Relaxed structures from a DFT study of these cases:
- a 3-atom Bi cluster on bare tetragonal W2N(001), of the β-Mo2N type
- a 4-atom Bi cluster on bare tetragonal W2N(001), of the β-Mo2N type
- a 5-atom Bi cluster on bare tetragonal W2N(001), of the β-Mo2N type
- a 6-atom Bi cluster on bare tetragonal W2N(001), of the β-Mo2N type

They can include metastable forms and reference structures, such as a clean host or a free molecule. Learned potentials proposed many of the starting structures, and made any amorphous part.

A slab (Bi4N32W64), relaxed in PBEsol with the first 48 atoms held:
100
Lattice="12.1025 0 0 0 12.1025 0 0 0 24.8" pbc="T T F"
W 3.026 0 2
W 9.077 0 2
W 0 3.026 2
W 6.051 3.026 2
W 3.026 6.051 2
W 9.077 6.051 2
W 0 9.077 2
W 6.051 9.077 2
N 4.538 1.513 2.143
N 10.59 1.513 2.143
N 1.513 4.538 2.143
N 7.564 4.538 2.143
N 4.538 7.564 2.143
N 10.59 7.564 2.143
N 1.513 10.59 2.143
N 7.564 10.59 2.143
W 0 0 2.286
W 6.051 0 2.286
W 3.026 3.026 2.286
W 9.077 3.026 2.286
W 0 6.051 2.286
W 6.051 6.051 2.286
W 3.026 9.077 2.286
W 9.077 9.077 2.286
W 1.513 1.513 3.96
W 7.564 1.513 3.96
W 4.538 4.538 3.96
W 10.59 4.538 3.96
W 1.513 7.564 3.96
W 7.564 7.564 3.96
W 4.538 10.59 3.96
W 10.59 10.59 3.96
N 3.026 0 4.103
N 9.077 0 4.103
N 0 3.026 4.103
N 6.051 3.026 4.103
N 3.026 6.051 4.103
N 9.077 6.051 4.103
N 0 9.077 4.103
N 6.051 9.077 4.103
W 4.538 1.513 4.246
W 10.59 1.513 4.246
W 1.513 4.538 4.246
W 7.564 4.538 4.246
W 4.538 7.564 4.246
W 10.59 7.564 4.246
W 1.513 10.59 4.246
W 7.564 10.59 4.246
W 3.016 9.085 5.938
W 3.02 3.026 6.027
N 1.513 1.513 6.058
N 7.568 1.504 6.06
W 9.08 3.033 6.118
N 4.547 4.516 6.065
N 10.59 4.545 6.067
W 6.049 6.038 6.148
W 12.098 6.061 6.139
N 1.527 7.568 6.079
N 7.553 7.566 6.067
W 9.087 9.092 6.116
N 4.523 10.57 6.101
N 10.59 10.591 6.072
W 6.049 12.088 6.147
W 0.002 0.002 6.161
W 3.048 0.008 6.308
W 9.075 0.001 6.32
W 12.078 2.984 6.314
W 6.098 3.062 6.299
W 3.025 6.031 6.285
W 9.05 6.034 6.316
W 6.093 9.139 6.335
W 12.09 9.059 6.291
W 4.504 1.549 7.97
W 7.567 1.533 8.049
W 10.567 1.537 7.971
W 1.595 4.545 7.975
W 7.581 4.523 7.97
W 4.461 7.568 7.97
W 10.581 7.622 7.989
N 3.006 9.005 7.964
W 1.569 10.493 8.048
W 7.596 10.576 7.979
W 1.492 1.379 8.113
N 3.04 3.045 8.111
W 10.574 4.489 8.055
W 4.571 4.701 8.1
W 1.357 7.391 8.109
W 7.545 7.56 8.057
W 10.692 10.541 8.111
W 4.609 10.784 8.158
N 12.023 0.048 8.322
N 11.988 5.952 8.315
N 6.134 6.063 8.347
N 9.048 9.093 8.294
N 6.153 0.048 8.363
N 9.053 3.023 8.364
Bi 3.032 6.082 10.167
Bi 0.065 9.061 10.191
Bi 3.174 0.806 10.364
Bi 3.333 9.946 10.611

A slab (Bi4N32W64), relaxed in PBEsol with the first 48 atoms held:
100
Lattice="12.1025 0 0 0 12.1025 0 0 0 24.8" pbc="T T F"
W 3.026 0 2
W 9.077 0 2
W 0 3.026 2
W 6.051 3.026 2
W 3.026 6.051 2
W 9.077 6.051 2
W 0 9.077 2
W 6.051 9.077 2
N 4.538 1.513 2.143
N 10.59 1.513 2.143
N 1.513 4.538 2.143
N 7.564 4.538 2.143
N 4.538 7.564 2.143
N 10.59 7.564 2.143
N 1.513 10.59 2.143
N 7.564 10.59 2.143
W 0 0 2.286
W 6.051 0 2.286
W 3.026 3.026 2.286
W 9.077 3.026 2.286
W 0 6.051 2.286
W 6.051 6.051 2.286
W 3.026 9.077 2.286
W 9.077 9.077 2.286
W 1.513 1.513 3.96
W 7.564 1.513 3.96
W 4.538 4.538 3.96
W 10.59 4.538 3.96
W 1.513 7.564 3.96
W 7.564 7.564 3.96
W 4.538 10.59 3.96
W 10.59 10.59 3.96
N 3.026 0 4.103
N 9.077 0 4.103
N 0 3.026 4.103
N 6.051 3.026 4.103
N 3.026 6.051 4.103
N 9.077 6.051 4.103
N 0 9.077 4.103
N 6.051 9.077 4.103
W 4.538 1.513 4.246
W 10.59 1.513 4.246
W 1.513 4.538 4.246
W 7.564 4.538 4.246
W 4.538 7.564 4.246
W 10.59 7.564 4.246
W 1.513 10.59 4.246
W 7.564 10.59 4.246
W 6.052 6.059 6.021
W 6.036 12.082 5.991
W 0 0.002 6.077
N 1.509 1.513 6.07
N 7.549 1.499 6.077
W 9.069 3.017 6.148
N 4.538 4.543 6.063
N 10.586 4.536 6.067
W 0.001 6.054 6.124
N 1.52 7.564 6.067
N 7.576 7.559 6.051
W 3.033 9.093 6.145
W 9.108 9.067 6.14
N 4.548 10.587 6.065
N 10.599 10.586 6.068
W 3.009 3.033 6.161
W 9.088 0.026 6.306
W 0.019 3.047 6.319
W 6.071 3.066 6.318
W 3.025 6.029 6.329
W 9.098 6.08 6.315
W 6.018 9.038 6.297
W 12.09 9.053 6.313
W 2.999 12.066 6.293
W 4.605 1.449 8.007
W 10.572 1.446 8.012
W 1.476 4.556 7.974
W 7.499 4.57 8.004
W 10.62 7.548 7.969
W 4.57 7.564 7.957
W 7.572 7.654 8.046
W 1.498 10.639 7.999
W 7.586 10.648 7.964
N 6.061 12.028 8.043
W 1.649 1.51 8.105
W 7.681 1.615 8.129
W 4.531 4.443 8.134
W 10.602 4.536 8.057
N 6.042 6.115 8.097
W 1.499 7.547 8.057
W 4.38 10.504 8.098
W 10.48 10.584 8.096
N 0.001 0 8.186
N 2.989 3.089 8.34
N 9.128 3.107 8.328
N 2.968 8.988 8.344
N 9.109 9.021 8.331
N 12.093 6.052 8.367
Bi 3.104 0.011 10.169
Bi 9.001 12.082 10.188
Bi 6.02 1.639 10.632
Bi 6.081 4.596 10.575

A slab (Bi4N32W64), relaxed in PBEsol with the first 48 atoms held:
100
Lattice="12.1025 0 0 0 12.1025 0 0 0 24.8" pbc="T T F"
W 3.026 0 2
W 9.077 0 2
W 0 3.026 2
W 6.051 3.026 2
W 3.026 6.051 2
W 9.077 6.051 2
W 0 9.077 2
W 6.051 9.077 2
N 4.538 1.513 2.143
N 10.59 1.513 2.143
N 1.513 4.538 2.143
N 7.564 4.538 2.143
N 4.538 7.564 2.143
N 10.59 7.564 2.143
N 1.513 10.59 2.143
N 7.564 10.59 2.143
W 0 0 2.286
W 6.051 0 2.286
W 3.026 3.026 2.286
W 9.077 3.026 2.286
W 0 6.051 2.286
W 6.051 6.051 2.286
W 3.026 9.077 2.286
W 9.077 9.077 2.286
W 1.513 1.513 3.96
W 7.564 1.513 3.96
W 4.538 4.538 3.96
W 10.59 4.538 3.96
W 1.513 7.564 3.96
W 7.564 7.564 3.96
W 4.538 10.59 3.96
W 10.59 10.59 3.96
N 3.026 0 4.103
N 9.077 0 4.103
N 0 3.026 4.103
N 6.051 3.026 4.103
N 3.026 6.051 4.103
N 9.077 6.051 4.103
N 0 9.077 4.103
N 6.051 9.077 4.103
W 4.538 1.513 4.246
W 10.59 1.513 4.246
W 1.513 4.538 4.246
W 7.564 4.538 4.246
W 4.538 7.564 4.246
W 10.59 7.564 4.246
W 1.513 10.59 4.246
W 7.564 10.59 4.246
W 6.062 0.01 6.131
N 1.513 1.513 6.063
N 7.57 1.518 6.067
W 3.026 3.029 6.123
W 9.076 3.025 6.086
N 4.53 4.545 6.055
N 10.584 4.533 6.064
W 6.044 6.05 6.124
W 12.093 6.043 6.141
N 1.509 7.561 6.075
N 7.563 7.564 6.063
W 3.025 9.077 6.136
W 9.079 9.079 6.122
N 4.544 10.596 6.073
N 10.596 10.582 6.055
W 12.101 12.097 6.124
W 0.023 3.049 6.318
W 6.037 3.032 6.304
W 3.026 6.055 6.326
W 9.101 6.075 6.318
W 0.003 9.079 6.326
W 6.03 9.055 6.319
W 3.004 12.082 6.32
W 9.084 12.09 6.304
W 4.552 1.549 7.989
W 10.551 1.498 7.982
W 1.514 4.538 7.972
W 7.549 4.5 7.98
W 4.535 7.573 7.972
W 10.588 7.565 7.972
W 1.521 10.587 7.972
W 7.599 10.603 7.991
W 1.496 1.512 8.058
W 7.505 1.455 8.122
W 4.584 4.505 8.095
W 10.652 4.601 8.066
W 7.563 7.548 8.058
W 1.514 7.567 8.07
W 4.492 10.544 8.068
W 10.555 10.636 8.095
N 9.11 3.059 8.189
N 2.983 3.044 8.282
N 6.03 6.09 8.287
N 9.095 9.034 8.282
N 5.984 12.036 8.269
N 0.037 12.081 8.288
N 0.028 6.08 8.364
N 3.002 9.055 8.363
Bi 9.068 0.03 10.123
Bi 6.08 3.019 10.123
Bi 8.519 0.541 13.07
Bi 6.581 2.494 13.072

A slab (Bi4N32W64, net moment 0.7 μB), relaxed in r2SCAN+rVV10 with the first 48 atoms held:
100
Lattice="12.1025 0 0 0 12.1025 0 0 0 24.8" pbc="T T F"
W 3.026 0 2
W 9.077 0 2
W 0 3.026 2
W 6.051 3.026 2
W 3.026 6.051 2
W 9.077 6.051 2
W 0 9.077 2
W 6.051 9.077 2
N 4.538 1.513 2.143
N 10.59 1.513 2.143
N 1.513 4.538 2.143
N 7.564 4.538 2.143
N 4.538 7.564 2.143
N 10.59 7.564 2.143
N 1.513 10.59 2.143
N 7.564 10.59 2.143
W 0 0 2.286
W 6.051 0 2.286
W 3.026 3.026 2.286
W 9.077 3.026 2.286
W 0 6.051 2.286
W 6.051 6.051 2.286
W 3.026 9.077 2.286
W 9.077 9.077 2.286
W 1.513 1.513 3.96
W 7.564 1.513 3.96
W 4.538 4.538 3.96
W 10.59 4.538 3.96
W 1.513 7.564 3.96
W 7.564 7.564 3.96
W 4.538 10.59 3.96
W 10.59 10.59 3.96
N 3.026 0 4.103
N 9.077 0 4.103
N 0 3.026 4.103
N 6.051 3.026 4.103
N 3.026 6.051 4.103
N 9.077 6.051 4.103
N 0 9.077 4.103
N 6.051 9.077 4.103
W 4.538 1.513 4.246
W 10.59 1.513 4.246
W 1.513 4.538 4.246
W 7.564 4.538 4.246
W 4.538 7.564 4.246
W 10.59 7.564 4.246
W 1.513 10.59 4.246
W 7.564 10.59 4.246
W 3.029 3.026 5.946
W 3.034 9.096 5.949
N 1.522 1.518 6.087
N 7.57 1.51 6.068
W 9.077 3.032 6.124
N 4.539 4.507 6.076
N 10.6 4.545 6.075
W 12.09 6.066 6.149
N 1.536 7.584 6.096
N 7.559 7.557 6.073
W 9.085 9.092 6.093
N 4.535 10.572 6.079
N 10.577 10.596 6.07
W 12.081 0.01 6.162
W 6.056 6.034 6.154
W 6.047 12.082 6.152
W 6.08 3.044 6.328
W 12.073 2.965 6.346
W 3.034 6.047 6.298
W 9.055 6.03 6.333
W 12.076 9.046 6.301
W 6.101 9.137 6.349
W 9.062 12.099 6.344
W 3.064 0.038 6.352
W 10.55 1.535 7.981
W 4.464 1.572 8.008
N 3.041 3.077 8.004
W 7.583 4.507 7.973
W 1.613 4.564 7.955
W 4.444 7.561 7.971
W 10.577 7.626 8.003
N 3.029 9.025 8
W 1.56 10.509 8.012
W 7.587 10.563 7.994
W 7.535 1.506 8.065
W 10.574 4.487 8.072
W 4.605 4.728 8.114
W 1.345 7.388 8.129
W 7.54 7.554 8.073
W 10.73 10.544 8.119
W 1.482 1.367 8.166
W 4.615 10.747 8.15
N 11.972 5.946 8.344
N 9.052 9.102 8.277
N 6.114 0.035 8.4
N 12.033 0.052 8.365
N 9.036 3.004 8.389
N 6.154 6.078 8.382
Bi 3.035 6.064 10.182
Bi 0.106 9.105 10.212
Bi 3.034 1.565 10.585
Bi 3.128 10.684 10.615

A slab (Bi4N32W64), relaxed in RPBE with the first 48 atoms held:
100
Lattice="12.1025 0 0 0 12.1025 0 0 0 24.8" pbc="T T F"
W 3.026 0 2
W 9.077 0 2
W 0 3.026 2
W 6.051 3.026 2
W 3.026 6.051 2
W 9.077 6.051 2
W 0 9.077 2
W 6.051 9.077 2
N 4.538 1.513 2.143
N 10.59 1.513 2.143
N 1.513 4.538 2.143
N 7.564 4.538 2.143
N 4.538 7.564 2.143
N 10.59 7.564 2.143
N 1.513 10.59 2.143
N 7.564 10.59 2.143
W 0 0 2.286
W 6.051 0 2.286
W 3.026 3.026 2.286
W 9.077 3.026 2.286
W 0 6.051 2.286
W 6.051 6.051 2.286
W 3.026 9.077 2.286
W 9.077 9.077 2.286
W 1.513 1.513 3.96
W 7.564 1.513 3.96
W 4.538 4.538 3.96
W 10.59 4.538 3.96
W 1.513 7.564 3.96
W 7.564 7.564 3.96
W 4.538 10.59 3.96
W 10.59 10.59 3.96
N 3.026 0 4.103
N 9.077 0 4.103
N 0 3.026 4.103
N 6.051 3.026 4.103
N 3.026 6.051 4.103
N 9.077 6.051 4.103
N 0 9.077 4.103
N 6.051 9.077 4.103
W 4.538 1.513 4.246
W 10.59 1.513 4.246
W 1.513 4.538 4.246
W 7.564 4.538 4.246
W 4.538 7.564 4.246
W 10.59 7.564 4.246
W 1.513 10.59 4.246
W 7.564 10.59 4.246
W 3.038 9.098 6.05
N 1.513 1.51 6.119
N 7.565 1.503 6.126
W 3.021 3.026 6.056
N 4.543 4.518 6.124
N 10.596 4.539 6.133
N 1.527 7.578 6.146
N 7.56 7.562 6.133
N 4.537 10.581 6.122
N 10.583 10.599 6.125
W 12.093 0.007 6.239
W 9.077 3.024 6.196
W 6.046 6.039 6.221
W 12.095 6.064 6.223
W 9.089 9.097 6.196
W 6.038 12.079 6.225
W 3.054 0.031 6.422
W 6.072 3.036 6.393
W 12.079 2.978 6.409
W 3.034 6.049 6.367
W 9.058 6.035 6.397
W 6.091 9.122 6.414
W 12.083 9.057 6.37
W 9.067 12.1 6.415
W 10.56 1.529 8.087
W 4.486 1.556 8.122
N 3.038 3.07 8.144
W 7.577 4.513 8.073
W 1.593 4.569 8.075
W 4.462 7.546 8.081
W 10.583 7.611 8.107
N 3.034 9.027 8.131
W 1.543 10.52 8.126
W 7.576 10.576 8.099
W 7.551 1.517 8.159
W 10.571 4.493 8.161
W 4.58 4.699 8.208
W 1.375 7.422 8.225
W 7.548 7.556 8.163
W 10.704 10.525 8.219
W 4.587 10.713 8.244
W 1.509 1.41 8.255
N 9.043 9.095 8.436
N 6.104 0.029 8.51
N 12.044 0.052 8.464
N 9.045 3.011 8.526
N 11.988 5.967 8.456
N 6.144 6.063 8.496
Bi 3.032 6.051 10.354
Bi 0.114 9.112 10.394
Bi 3.027 1.581 10.759
Bi 3.146 10.68 10.807

A slab (Bi4N32W64, net moment 0.3 μB), relaxed in r2SCAN+rVV10 with the first 48 atoms held:
100
Lattice="12.1025 0 0 0 12.1025 0 0 0 24.8" pbc="T T F"
W 3.026 0 2
W 9.077 0 2
W 0 3.026 2
W 6.051 3.026 2
W 3.026 6.051 2
W 9.077 6.051 2
W 0 9.077 2
W 6.051 9.077 2
N 4.538 1.513 2.143
N 10.59 1.513 2.143
N 1.513 4.538 2.143
N 7.564 4.538 2.143
N 4.538 7.564 2.143
N 10.59 7.564 2.143
N 1.513 10.59 2.143
N 7.564 10.59 2.143
W 0 0 2.286
W 6.051 0 2.286
W 3.026 3.026 2.286
W 9.077 3.026 2.286
W 0 6.051 2.286
W 6.051 6.051 2.286
W 3.026 9.077 2.286
W 9.077 9.077 2.286
W 1.513 1.513 3.96
W 7.564 1.513 3.96
W 4.538 4.538 3.96
W 10.59 4.538 3.96
W 1.513 7.564 3.96
W 7.564 7.564 3.96
W 4.538 10.59 3.96
W 10.59 10.59 3.96
N 3.026 0 4.103
N 9.077 0 4.103
N 0 3.026 4.103
N 6.051 3.026 4.103
N 3.026 6.051 4.103
N 9.077 6.051 4.103
N 0 9.077 4.103
N 6.051 9.077 4.103
W 4.538 1.513 4.246
W 10.59 1.513 4.246
W 1.513 4.538 4.246
W 7.564 4.538 4.246
W 4.538 7.564 4.246
W 10.59 7.564 4.246
W 1.513 10.59 4.246
W 7.564 10.59 4.246
W 9.093 3.043 6.021
N 1.512 1.51 6.069
N 7.588 1.536 6.105
W 3.026 3.023 6.106
N 4.524 4.544 6.056
N 10.585 4.533 6.068
W 6.042 6.054 6.133
N 1.505 7.555 6.083
N 7.561 7.564 6.068
W 3.015 9.066 6.133
W 9.074 9.077 6.105
N 4.549 10.6 6.085
N 10.595 10.575 6.056
W 0.003 12.093 6.133
W 6.064 0.013 6.164
W 12.089 6.038 6.155
W 6.041 3.028 6.323
W 0.036 3.063 6.333
W 3.038 6.064 6.343
W 9.114 6.086 6.333
W 0.013 9.089 6.343
W 6.028 9.052 6.337
W 3.002 12.08 6.337
W 9.08 12.092 6.323
W 10.53 1.528 7.973
W 4.529 1.579 7.995
W 1.529 4.526 7.974
W 7.578 4.479 7.974
W 4.529 7.584 7.976
W 10.577 7.581 7.974
W 1.532 10.58 7.976
W 7.63 10.58 7.995
W 1.465 1.507 8.071
N 9.106 3.055 8.116
W 4.626 4.527 8.103
W 10.695 4.644 8.083
W 7.56 7.514 8.071
W 1.523 7.573 8.085
W 4.494 10.546 8.082
W 10.58 10.678 8.103
W 7.405 1.353 8.152
N 2.988 3.052 8.27
N 6.034 6.098 8.322
N 9.103 9.04 8.268
N 5.934 11.984 8.349
N 0.047 12.086 8.323
N 0.055 6.107 8.403
N 3.004 9.056 8.393
Bi 9.091 0.053 10.143
Bi 6.105 3.041 10.143
Bi 8.538 0.534 13.091
Bi 6.585 2.485 13.091

A slab (Bi4N32W64), relaxed in RPBE with the first 48 atoms held:
100
Lattice="12.1025 0 0 0 12.1025 0 0 0 24.8" pbc="T T F"
W 3.026 0 2
W 9.077 0 2
W 0 3.026 2
W 6.051 3.026 2
W 3.026 6.051 2
W 9.077 6.051 2
W 0 9.077 2
W 6.051 9.077 2
N 4.538 1.513 2.143
N 10.59 1.513 2.143
N 1.513 4.538 2.143
N 7.564 4.538 2.143
N 4.538 7.564 2.143
N 10.59 7.564 2.143
N 1.513 10.59 2.143
N 7.564 10.59 2.143
W 0 0 2.286
W 6.051 0 2.286
W 3.026 3.026 2.286
W 9.077 3.026 2.286
W 0 6.051 2.286
W 6.051 6.051 2.286
W 3.026 9.077 2.286
W 9.077 9.077 2.286
W 1.513 1.513 3.96
W 7.564 1.513 3.96
W 4.538 4.538 3.96
W 10.59 4.538 3.96
W 1.513 7.564 3.96
W 7.564 7.564 3.96
W 4.538 10.59 3.96
W 10.59 10.59 3.96
N 3.026 0 4.103
N 9.077 0 4.103
N 0 3.026 4.103
N 6.051 3.026 4.103
N 3.026 6.051 4.103
N 9.077 6.051 4.103
N 0 9.077 4.103
N 6.051 9.077 4.103
W 4.538 1.513 4.246
W 10.59 1.513 4.246
W 1.513 4.538 4.246
W 7.564 4.538 4.246
W 4.538 7.564 4.246
W 10.59 7.564 4.246
W 1.513 10.59 4.246
W 7.564 10.59 4.246
N 1.513 1.512 6.127
N 7.565 1.514 6.131
N 4.532 4.545 6.114
N 10.582 4.532 6.133
N 1.511 7.563 6.139
N 7.564 7.564 6.126
N 4.545 10.597 6.136
N 10.596 10.582 6.115
W 6.064 0.014 6.21
W 3.032 3.029 6.206
W 9.064 3.015 6.2
W 6.048 6.045 6.205
W 12.097 6.046 6.213
W 3.027 9.079 6.212
W 9.079 9.082 6.205
W 12.096 12.1 6.206
W 0.023 3.047 6.402
W 6.041 3.038 6.399
W 3.025 6.054 6.413
W 9.098 6.073 6.403
W 0.003 9.076 6.413
W 6.03 9.056 6.401
W 3.006 12.083 6.403
W 9.089 12.091 6.398
W 4.561 1.541 8.111
W 10.563 1.488 8.109
W 1.506 4.54 8.084
W 7.54 4.512 8.11
W 4.536 7.572 8.083
W 10.592 7.558 8.083
W 1.52 10.587 8.083
W 7.592 10.613 8.11
W 1.509 1.514 8.162
W 7.555 1.501 8.244
W 4.58 4.5 8.205
W 10.645 4.591 8.173
W 1.514 7.565 8.178
W 7.563 7.564 8.161
W 4.489 10.539 8.172
W 10.551 10.631 8.206
N 2.981 3.045 8.433
N 9.124 3.072 8.37
N 6.032 6.096 8.431
N 9.096 9.033 8.432
N 5.998 12.049 8.388
N 0.044 12.084 8.434
N 0.026 6.078 8.521
N 3.002 9.053 8.523
Bi 9.077 0.003 10.338
Bi 6.058 3.026 10.335
Bi 8.538 0.533 13.413
Bi 6.557 2.491 13.406

A slab (Bi5N32W64), relaxed in PBEsol with the first 48 atoms held:
101
Lattice="12.1025 0 0 0 12.1025 0 0 0 24.8" pbc="T T F"
W 3.026 0 2
W 9.077 0 2
W 0 3.026 2
W 6.051 3.026 2
W 3.026 6.051 2
W 9.077 6.051 2
W 0 9.077 2
W 6.051 9.077 2
N 4.538 1.513 2.143
N 10.59 1.513 2.143
N 1.513 4.538 2.143
N 7.564 4.538 2.143
N 4.538 7.564 2.143
N 10.59 7.564 2.143
N 1.513 10.59 2.143
N 7.564 10.59 2.143
W 0 0 2.286
W 6.051 0 2.286
W 3.026 3.026 2.286
W 9.077 3.026 2.286
W 0 6.051 2.286
W 6.051 6.051 2.286
W 3.026 9.077 2.286
W 9.077 9.077 2.286
W 1.513 1.513 3.96
W 7.564 1.513 3.96
W 4.538 4.538 3.96
W 10.59 4.538 3.96
W 1.513 7.564 3.96
W 7.564 7.564 3.96
W 4.538 10.59 3.96
W 10.59 10.59 3.96
N 3.026 0 4.103
N 9.077 0 4.103
N 0 3.026 4.103
N 6.051 3.026 4.103
N 3.026 6.051 4.103
N 9.077 6.051 4.103
N 0 9.077 4.103
N 6.051 9.077 4.103
W 4.538 1.513 4.246
W 10.59 1.513 4.246
W 1.513 4.538 4.246
W 7.564 4.538 4.246
W 4.538 7.564 4.246
W 10.59 7.564 4.246
W 1.513 10.59 4.246
W 7.564 10.59 4.246
W 9.093 3.044 5.982
W 9.062 9.072 5.99
N 1.515 1.515 6.07
N 7.577 1.519 6.077
W 3.021 3.034 6.069
N 4.53 4.548 6.058
N 10.583 4.536 6.066
W 12.097 6.042 6.145
W 6.024 6.069 6.133
N 1.504 7.569 6.062
N 7.572 7.564 6.054
W 3.033 9.09 6.111
N 4.54 10.592 6.068
N 10.585 10.577 6.066
W 0.009 12.097 6.159
W 6.047 12.1 6.15
W 6.05 3 6.302
W 0.033 3.072 6.289
W 3.017 6.056 6.304
W 9.112 6.082 6.294
W 6.03 9.035 6.289
W 0.005 9.11 6.336
W 2.999 12.077 6.314
W 9.091 12.088 6.308
W 10.549 7.577 7.945
W 4.557 1.592 8.002
W 10.528 1.585 8
N 9.074 3.101 8.038
W 1.533 4.49 7.994
W 7.545 4.473 7.96
W 4.51 7.609 8.003
W 7.618 10.524 8.014
W 1.558 10.583 7.974
W 7.469 1.418 8.131
W 1.379 1.511 8.1
W 4.628 4.502 8.087
W 10.748 4.632 8.096
W 7.436 7.485 8.082
W 1.512 7.55 8.051
N 9.092 8.996 8.051
W 4.621 10.533 8.101
W 10.609 10.719 8.135
N 3.005 3.017 8.189
N 5.986 6.04 8.29
N 2.993 9.09 8.299
N 0.029 12.058 8.346
N 5.999 12.078 8.292
N 0.055 6.131 8.352
Bi 6.113 3.047 10.182
Bi 12.016 3.019 10.173
Bi 6.158 9.07 10.174
Bi 9.139 1.369 10.621
Bi 9.184 10.507 10.631

A slab (Bi5N32W64), relaxed in PBEsol with the first 48 atoms held:
101
Lattice="12.1025 0 0 0 12.1025 0 0 0 24.8" pbc="T T F"
W 3.026 0 2
W 9.077 0 2
W 0 3.026 2
W 6.051 3.026 2
W 3.026 6.051 2
W 9.077 6.051 2
W 0 9.077 2
W 6.051 9.077 2
N 4.538 1.513 2.143
N 10.59 1.513 2.143
N 1.513 4.538 2.143
N 7.564 4.538 2.143
N 4.538 7.564 2.143
N 10.59 7.564 2.143
N 1.513 10.59 2.143
N 7.564 10.59 2.143
W 0 0 2.286
W 6.051 0 2.286
W 3.026 3.026 2.286
W 9.077 3.026 2.286
W 0 6.051 2.286
W 6.051 6.051 2.286
W 3.026 9.077 2.286
W 9.077 9.077 2.286
W 1.513 1.513 3.96
W 7.564 1.513 3.96
W 4.538 4.538 3.96
W 10.59 4.538 3.96
W 1.513 7.564 3.96
W 7.564 7.564 3.96
W 4.538 10.59 3.96
W 10.59 10.59 3.96
N 3.026 0 4.103
N 9.077 0 4.103
N 0 3.026 4.103
N 6.051 3.026 4.103
N 3.026 6.051 4.103
N 9.077 6.051 4.103
N 0 9.077 4.103
N 6.051 9.077 4.103
W 4.538 1.513 4.246
W 10.59 1.513 4.246
W 1.513 4.538 4.246
W 7.564 4.538 4.246
W 4.538 7.564 4.246
W 10.59 7.564 4.246
W 1.513 10.59 4.246
W 7.564 10.59 4.246
W 6.07 0.019 6.029
W 12.1 0.019 5.994
W 9.095 3.017 6.012
N 1.507 1.504 6.066
N 7.594 1.531 6.071
N 4.529 4.529 6.076
N 10.586 4.534 6.066
W 6.042 6.045 6.131
W 12.087 6.031 6.146
N 1.512 7.563 6.076
N 7.564 7.57 6.069
W 3.028 9.082 6.142
W 9.095 9.092 6.143
N 4.557 10.593 6.063
N 10.602 10.608 6.062
W 3.001 3.018 6.153
W 0.026 3.048 6.299
W 6.058 3.002 6.33
W 3.054 6.077 6.319
W 9.073 6.052 6.314
W 6.013 9.039 6.316
W 12.079 9.073 6.329
W 3.011 12.081 6.312
W 9.046 12.073 6.344
W 4.513 1.492 7.961
W 1.502 4.539 8.012
W 7.578 4.528 7.96
W 4.537 7.543 7.972
W 10.576 7.555 7.978
W 1.485 10.612 7.962
W 7.517 10.577 7.987
N 0.058 12.081 8.044
W 10.585 1.494 8.089
W 1.569 1.645 8.101
N 9.05 3.094 8.062
W 4.588 4.531 8.063
W 10.721 4.563 8.103
W 7.57 7.517 8.056
W 1.519 7.592 8.063
W 4.441 10.527 8.07
W 10.475 10.487 8.125
N 5.937 12.054 8.071
W 7.496 1.399 8.165
N 3.099 3.077 8.343
N 0.023 6.128 8.332
N 6.043 6.066 8.351
N 3.007 9.033 8.375
N 9.02 9.014 8.362
Bi 0.052 3.044 10.186
Bi 6.73 11.644 10.593
Bi 11.161 11.635 10.626
Bi 8.866 2.068 10.663
Bi 8.925 11.861 12.605

A slab (Bi5N32W64, net moment 0.2 μB), relaxed in r2SCAN+rVV10 with the first 48 atoms held:
101
Lattice="12.1025 0 0 0 12.1025 0 0 0 24.8" pbc="T T F"
W 3.026 0 2
W 9.077 0 2
W 0 3.026 2
W 6.051 3.026 2
W 3.026 6.051 2
W 9.077 6.051 2
W 0 9.077 2
W 6.051 9.077 2
N 4.538 1.513 2.143
N 10.59 1.513 2.143
N 1.513 4.538 2.143
N 7.564 4.538 2.143
N 4.538 7.564 2.143
N 10.59 7.564 2.143
N 1.513 10.59 2.143
N 7.564 10.59 2.143
W 0 0 2.286
W 6.051 0 2.286
W 3.026 3.026 2.286
W 9.077 3.026 2.286
W 0 6.051 2.286
W 6.051 6.051 2.286
W 3.026 9.077 2.286
W 9.077 9.077 2.286
W 1.513 1.513 3.96
W 7.564 1.513 3.96
W 4.538 4.538 3.96
W 10.59 4.538 3.96
W 1.513 7.564 3.96
W 7.564 7.564 3.96
W 4.538 10.59 3.96
W 10.59 10.59 3.96
N 3.026 0 4.103
N 9.077 0 4.103
N 0 3.026 4.103
N 6.051 3.026 4.103
N 3.026 6.051 4.103
N 9.077 6.051 4.103
N 0 9.077 4.103
N 6.051 9.077 4.103
W 4.538 1.513 4.246
W 10.59 1.513 4.246
W 1.513 4.538 4.246
W 7.564 4.538 4.246
W 4.538 7.564 4.246
W 10.59 7.564 4.246
W 1.513 10.59 4.246
W 7.564 10.59 4.246
W 3.02 3.038 6.03
W 9.094 3.042 5.957
W 9.06 9.076 5.968
N 1.524 1.52 6.079
N 7.584 1.522 6.095
N 4.532 4.549 6.067
N 10.575 4.528 6.077
W 6.022 6.072 6.139
N 1.499 7.567 6.067
N 7.583 7.57 6.063
W 3.031 9.088 6.103
N 4.539 10.592 6.073
N 10.585 10.575 6.074
W 12.099 6.036 6.153
W 0.011 12.1 6.167
W 6.047 12.098 6.154
W 6.049 2.993 6.319
W 0.04 3.078 6.305
W 3.014 6.055 6.318
W 9.117 6.082 6.312
W 6.029 9.029 6.303
W 2.993 12.072 6.333
W 9.095 12.088 6.336
W 0.011 9.116 6.355
W 10.536 7.575 7.945
W 4.553 1.605 7.999
W 10.518 1.598 8.011
N 9.074 3.104 8.022
W 1.545 4.471 7.999
W 7.552 4.462 7.965
W 4.5 7.616 8.013
N 9.088 8.991 8.035
W 7.626 10.512 8.029
W 1.564 10.579 7.977
W 1.344 1.489 8.116
W 4.644 4.512 8.101
W 10.776 4.652 8.114
W 1.523 7.54 8.063
W 7.418 7.464 8.096
W 4.638 10.527 8.113
W 7.446 1.396 8.155
N 3.003 3.01 8.151
W 10.614 10.724 8.153
N 5.975 6.037 8.319
N 2.991 9.097 8.311
N 5.988 12.068 8.318
N 0.074 6.149 8.383
N 0.018 12.044 8.385
Bi 6.088 3.046 10.209
Bi 12.041 3.028 10.199
Bi 6.154 9.054 10.195
Bi 9.142 1.357 10.642
Bi 9.233 10.491 10.659
